Relaxed structures from a DFT study of the aqueous cleavage of the In-O bond of In(OH)2(H2O)-OSn(OH)3 (a cluster model of an oxide of In, Ga, Zn or Sn, such as IGZO or ITO) by HCl; 3 further explicit waters, its parts already together

They can include metastable forms and fragments. Learned potentials proposed many of the starting structures.

The reactants' complex (1 Cl, 14 H, 1 In, 10 O and 1 Sn atoms, singlet), relaxed in B3LYP-D4 in a continuum of water:
27
pbc="F F F"
O -3.079 1.454 -1.169
Sn -1.67 1.613 0.246
O 0.042 2.671 0.03
O -1.781 0.453 1.905
O -0.562 0.02 -0.573
In 1.266 -0.912 0.068
O 2.098 1.132 0.383
O 3.056 -1.791 0.575
O -2.569 3.236 1.082
Cl -0.949 -1.717 -3.168
O 0.335 -1.038 2.098
O 1.812 -0.721 -2.153
O 0.169 -2.84 -0.5
H -2.945 0.691 -1.753
H -0.016 3.544 0.45
H -2.108 0.954 2.669
H 1.355 1.816 0.299
H 2.934 -2.747 0.673
H 2.496 1.256 1.259
H -3.529 3.11 1.143
H 0.923 -0.744 2.811
H 1.043 -1.029 -2.698
H 2.56 -1.29 -2.403
H -0.892 -0.369 -1.414
H -0.489 -0.449 2.135
H -0.265 -2.705 -1.382
H 0.768 -3.598 -0.613

The products' complex (1 Cl, 14 H, 1 In, 10 O and 1 Sn atoms, singlet), relaxed in B3LYP-D4 in a continuum of water:
27
pbc="F F F"
O 1.894 3.316 -0.819
Sn 0.988 1.567 -0.46
O 0.952 0.921 -2.399
O 0.753 1.726 1.591
O -1.047 1.684 -0.582
In -1.154 -1.679 0.95
O -2.293 0.218 1.121
O 0.102 -0.626 2.466
O 2.279 0.041 -0.024
Cl -1.8 -3.441 2.455
O -0.072 -1.659 -2.584
O 0.753 -2.095 -0.063
O -2.126 -1.998 -0.862
H 2.063 3.794 0.01
H 1.852 0.793 -2.74
H 0.068 2.37 1.83
H -1.854 0.859 0.455
H 0.93 -1.093 2.667
H -2.223 0.641 1.993
H 2.647 0.155 0.868
H -1.359 1.524 -1.487
H 0.569 -2.094 -1.047
H 1.401 -1.327 0.042
H 0.366 0.315 2.163
H -0.948 -1.674 -2.118
H -2.969 -1.519 -0.869
H 0.229 -0.718 -2.558

An intermediate (1 Cl, 14 H, 1 In, 10 O and 1 Sn atoms, singlet), relaxed in B3LYP-D4 in a continuum of water:
27
pbc="F F F"
O 0.559 0.715 -2.529
Sn 0.883 1.663 -0.772
O 1.767 0.593 0.71
O -0.066 3.393 -0.417
O -0.861 0.717 -0.082
In -1.457 -1.387 0.006
O 0.732 -1.823 0.473
O -1.614 -1.005 2.235
O 2.695 2.443 -1.279
Cl -3.796 -0.686 -0.474
O 0.397 0.509 3.06
O -1.717 -3.444 0.17
O -0.849 -1.465 -2.185
H 1.336 0.753 -3.11
H 2.729 0.723 0.74
H 0.522 4.142 -0.608
H 1.248 -0.971 0.573
H -1.589 -1.83 2.747
H 1.164 -2.318 -0.241
H 2.615 3.037 -2.043
H 0.94 0.618 2.238
H 0.089 1.401 3.281
H -2.623 -3.679 -0.08
H -1.648 1.272 -0.206
H -0.861 -0.435 2.584
H -0.258 -0.676 -2.395
H -0.335 -2.26 -2.396
